Relaxed structures: In0.125Al0.4375Ga0.4375As0.8125P0.1875/Ge on Ge(110)

Each layer is strained to the substrate's lattice, and an alloy is one quasirandom cell.

Bulk In0.125Al0.4375Ga0.4375As0.8125P0.1875, strained in its (110) plane (7 Al, 13 As, 7 Ga, 2 In and 3 P atoms), relaxed in r2SCAN+rVV10:
32
Lattice="7.9903 0 0 0 11.3 0 0 0 8.0355" pbc="T T T"
P 5.894 4.143 1.007
As 2.106 4.168 0.998
Al 4.06 5.624 0.973
In 7.942 5.592 1.028
P 5.981 9.87 0.994
Al 4.053 11.283 1.016
Al 7.923 11.274 1.01
As 1.999 9.964 1.095
As 4.016 1.406 3.008
As 7.961 1.433 2.993
Al 2.016 2.808 3.02
Ga 5.967 2.846 2.982
As 4.012 7.055 2.997
Al 2.02 8.49 3.024
Al 5.974 8.529 2.984
As 7.981 7.148 3.096
As 2.007 9.989 4.936
Al 4.017 0.042 5.013
Ga 7.95 0.034 5.015
As 2.009 4.25 5.028
As 5.988 4.219 5.014
Ga 7.968 5.64 5.009
As 5.965 9.893 5.029
Ga 4.027 5.675 5.054
As 4.008 1.388 7.037
As 7.972 1.41 7.047
Ga 2.007 2.798 7.021
P 4.111 6.979 7.048
As 7.892 7.064 6.958
In 2.064 8.46 7.024
Ga 5.977 2.837 7.058
Ga 5.939 8.491 7.054

A superlattice of the two layers (14 Al, 26 As, 14 Ga, 64 Ge, 4 In and 6 P atoms), relaxed in r2SCAN:
128
Lattice="7.9903 0 0 0 11.3 0 0 0 32.0516" pbc="T T T"
As 2.079 4.107 1.042
P 5.91 4.107 1.022
Al 4.041 5.559 1.034
In 7.947 5.604 0.966
As 1.995 9.83 1.012
P 5.992 9.818 1.037
Al 4.044 11.207 1.007
Al 7.938 11.214 1.021
As 4.011 1.31 3.016
As 7.968 1.333 3.024
Al 2.01 2.706 3.039
Ga 5.973 2.748 2.968
Al 2.012 8.384 2.995
Al 5.979 8.427 3.001
As 4.011 6.966 3.054
As 7.979 7.048 3.119
As 2.007 9.903 4.896
As 5.987 4.121 5.006
As 2.011 4.158 5.035
Ga 7.968 5.541 5.029
As 5.962 9.806 5.031
Ga 7.949 11.241 5.037
Al 4.015 11.254 5.023
Ga 4.029 5.58 5.087
As 4.007 1.294 7.047
Ga 2.008 2.706 7.024
Ga 5.979 2.741 7.047
As 7.892 6.968 6.975
In 2.063 8.37 6.992
Ga 5.94 8.397 7.048
As 7.975 1.318 7.059
P 4.11 6.89 7.062
As 2.107 4.079 9.029
P 5.897 4.054 9.021
Al 4.062 5.532 9.012
P 5.982 9.78 9.014
Al 7.925 11.178 9.046
In 7.945 5.509 9.095
As 1.999 9.866 9.106
Al 4.052 11.186 9.057
As 7.961 1.338 11.022
Al 2.018 2.703 11.032
Ga 5.967 2.75 10.982
As 4.015 6.973 11.021
Al 2.022 8.401 11.041
Al 5.973 8.448 10.999
As 4.019 1.304 11.053
As 7.978 7.071 11.166
As 5.988 4.129 12.997
As 2.011 4.16 13.011
As 5.969 9.795 13.042
As 2.007 9.889 12.952
Ga 7.957 11.227 13.036
Ga 7.974 5.535 13.065
Ga 4.023 5.573 13.06
Al 4.013 11.241 13.066
As 0.002 1.377 15.023
As 3.992 1.388 15.049
P 4.083 6.927 15.019
Ga 1.995 2.821 15.068
Ga 5.996 2.81 15.069
As 7.906 6.941 15.055
In 2.045 8.427 15.092
Ga 5.943 8.399 15.075
Ge 5.991 4.25 17.042
Ge 2.003 4.28 17.017
Ge 4.014 5.688 17.037
Ge 5.979 9.905 17.013
Ge 7.967 0.043 17.086
Ge 4.014 0.064 17.117
Ge 7.977 5.657 17.119
Ge 2.004 9.992 17.13
Ge 7.981 1.518 19.049
Ge 3.996 7.161 19.022
Ge 4.005 1.522 19.076
Ge 2.002 2.927 19.055
Ge 5.99 2.932 19.09
Ge 0 7.163 19.054
Ge 1.998 8.578 19.103
Ge 5.992 8.576 19.064
Ge 0.002 0.093 21.049
Ge 3.992 5.745 21.034
Ge 3.994 0.088 21.059
Ge 1.996 4.327 21.063
Ge 5.995 4.341 21.081
Ge 0.004 5.749 21.052
Ge 1.998 9.975 21.099
Ge 5.994 9.979 21.069
Ge 0.001 7.16 23.049
Ge 3.995 7.156 23.046
Ge 3.997 1.504 23.054
Ge 7.989 1.505 23.053
Ge 1.999 2.917 23.066
Ge 5.992 2.921 23.077
Ge 1.999 8.57 23.09
Ge 5.993 8.572 23.072
Ge 0 5.743 25.036
Ge 0 0.097 25.059
Ge 3.996 0.099 25.055
Ge 1.997 4.333 25.065
Ge 5.994 4.332 25.079
Ge 3.996 5.745 25.051
Ge 1.999 9.984 25.081
Ge 5.992 9.98 25.079
Ge 3.993 1.523 27.041
Ge 0.003 7.147 27.029
Ge 0.003 1.509 27.059
Ge 1.995 2.933 27.076
Ge 5.996 2.924 27.087
Ge 3.992 7.151 27.057
Ge 1.995 8.569 27.075
Ge 5.995 8.559 27.082
Ge 3.999 0.116 29.026
Ge 7.986 5.751 29.028
Ge 7.987 0.112 29.065
Ge 2 4.333 29.096
Ge 5.988 4.339 29.095
Ge 3.998 5.759 29.071
Ge 2.007 10.004 29.058
Ge 5.985 10.006 29.065
Ge 2.01 2.799 31.026
Ge 7.979 7.181 30.99
Ge 2.025 8.514 30.997
Ge 4.01 1.397 31.091
Ge 7.97 1.431 31.124
Ge 5.972 2.855 31.061
Ge 4.011 7.084 31.128
Ge 5.969 8.563 31.05
